Relaxed structures from a DFT study of interstitial O in amorphous In-Ga-Zn oxide (In:Ga:Zn = 1:2:1)

They can include metastable forms and reference structures, such as a clean host or a free molecule. Learned potentials proposed many of the starting structures, and made any amorphous part.

A periodic cell (Ga36In18O100Zn18, charge -2), relaxed in HSE06:
172
Lattice="12.8631 0 0 0 12.8631 0 0 0 12.8631" pbc="T T T"
In 3.778 0.963 0.217
O 2.392 12.113 0.244
O 5.356 12.402 0.155
In 2.986 9.937 0.297
O 9.824 5.114 0.375
Ga 1.955 6.06 0.428
O 7.192 9.88 0.394
O 3.586 5.13 0.485
Zn 0.17 1.836 0.627
O 6.747 5.012 0.637
O 11.952 7.279 0.581
O 12.387 9.909 0.568
O 8.279 7.376 0.692
O 2.033 7.872 0.675
O 12.021 3.889 0.775
O 2.12 2.207 0.917
Ga 10.199 3.074 0.854
O 4.777 2.723 1.159
Ga 6.608 3.118 1.181
In 6.134 8.345 1.172
Ga 0.446 8.563 1.368
O 0.071 12.592 1.52
O 11.237 1.737 1.627
O 8.434 2.714 1.559
Ga 3.073 3.638 1.59
In 10.238 6.89 1.776
Ga 5.163 11.63 1.801
O 9.846 11.888 1.794
O 1.536 4.979 1.901
O 4.709 9.809 1.874
O 1.896 10.254 2.086
Ga 1.865 12.13 2.115
O 3.764 12.784 2.274
Ga 11.329 0.064 2.367
Ga 12.688 4.47 2.394
Zn 7.022 5.607 2.876
O 5.988 7.223 2.851
O 6.417 12.18 2.947
O 10.285 8.629 2.958
O 11.533 5.729 3.123
O 6.59 3.695 3.239
O 0.333 8.278 3.161
O 8.848 6.232 3.262
In 8.365 11.724 3.281
Zn 3.108 1.302 3.506
Zn 8.376 2.443 3.493
O 3.286 3.299 3.464
O 1.567 0.244 3.65
Zn 2.056 9.222 3.715
O 0.115 3.268 3.757
Zn 8.628 8.205 3.832
O 7.268 9.614 3.808
Ga 11.734 9.122 3.931
O 10.031 3.325 4.025
In 5.225 8.927 4.027
O 11.336 0.511 4.145
O 3.416 7.941 4.15
O 8.282 0.743 4.295
Ga 11.534 2.307 4.441
Ga 9.905 5.127 4.429
O 11.915 10.857 4.405
In 5.084 3.329 4.616
Zn 1.776 3.889 4.627
Zn 5.394 12.329 4.599
Zn 12.666 6.448 4.773
O 4.488 1.204 4.93
O 4.348 10.697 4.855
Zn 0.568 12.154 4.875
O 9.241 11.016 5.027
O 1.57 5.745 5.128
O 1.627 10.346 5.222
Ga 3.151 6.629 5.356
O 8.33 5.098 5.522
O 4.476 5.299 5.473
O 12.122 8.192 5.553
O 11.184 5.466 5.712
O 8.904 8.206 5.844
Ga 10.82 11.632 5.774
In 7.662 9.981 5.898
O 6.146 8.225 6.021
O 6.709 11.958 6.022
Ga 8.076 0.519 6.122
O 2.134 2.689 6.2
O 11.854 2.394 6.289
Ga 3.069 10.935 6.254
Zn 0.216 9.711 6.434
Ga 3.449 1.368 6.516
O 7.368 2.272 6.469
In 7.58 6.712 6.523
O 12.434 12.466 6.57
O 2.389 12.678 6.582
O 4.795 2.984 6.74
O 9.835 0.179 6.78
Zn 10.585 8.224 6.817
Zn 8.283 3.857 6.973
O 3.375 7.542 7.019
O 11.189 10.166 7.104
Ga 0.62 2.776 7.193
Ga 4.76 4.773 7.235
Ga 11.455 0.99 7.473
Ga 11.209 5.014 7.469
O 4.407 10.657 7.593
O 6.49 5.194 7.668
In 5.054 8.726 7.704
O 1.508 10.411 7.746
Ga 6.089 1.878 7.809
O 4.579 0.671 7.923
O 12.859 4.314 7.928
O 7.099 10.13 7.938
Ga 5.997 11.757 7.92
Ga 1.019 12.375 8.007
O 7.24 0.342 8.073
O 9.777 4.061 8.138
O 11.039 6.775 8.155
O 0.493 1.346 8.33
O 8.323 6.794 8.451
O 3.718 5.256 8.64
Ga 2.829 6.877 8.654
Ga 11.183 10.547 8.947
Zn 8.939 0.387 9.006
O 10.692 1.387 9.148
O 1.139 6.497 9.071
O 9.84 8.992 9.125
O 12.443 11.889 9.232
O 5.718 2.87 9.292
Zn 12.451 7.476 9.298
Ga 8.37 10.064 9.283
O 9.542 11.471 9.343
O 5.603 7.665 9.404
O 2.309 12.303 9.531
Ga 9.698 7.208 9.58
Ga 4.056 0.042 9.693
In 6.847 5.992 9.652
In 1.734 10.091 9.738
O 3.139 8.378 9.752
O 5.56 11.883 9.821
O 2.172 3.189 9.872
Zn 3.994 3.644 9.933
In 0.763 4.615 9.906
O 12.436 9.318 9.852
O 8.202 1.898 10.15
In 9.953 3.219 10.066
Zn 11.715 0.405 10.49
Zn 1.75 1.414 10.491
O 11.659 4.272 10.546
Ga 6.806 3.165 10.723
O 7.351 9.658 10.706
O 8.098 4.556 10.817
O 11.116 7.071 10.845
Ga 4.687 8.349 10.847
O 5.44 4.737 10.938
O 3.744 1.299 10.994
O 8.32 7.095 11.059
O 0.331 0.961 11.67
O 1.459 10.073 11.694
In 6.338 11.198 11.708
O 0.984 5.587 11.824
In 11.651 8.889 11.822
O 4.532 9.886 11.763
O 11.218 11.971 11.87
Ga 8.375 1.314 11.972
O 9.929 2.303 12.049
Ga 8.233 8.734 12.139
In 11.769 5.485 12.224
O 8.273 12.379 12.155
O 6.816 2.268 12.336
O 5.273 7.308 12.328
O 9.791 9.667 12.27
Ga 8.278 5.745 12.451
In 0.353 11.728 12.476
Ga 5.174 5.481 12.585
Ga 9.758 11.45 12.808
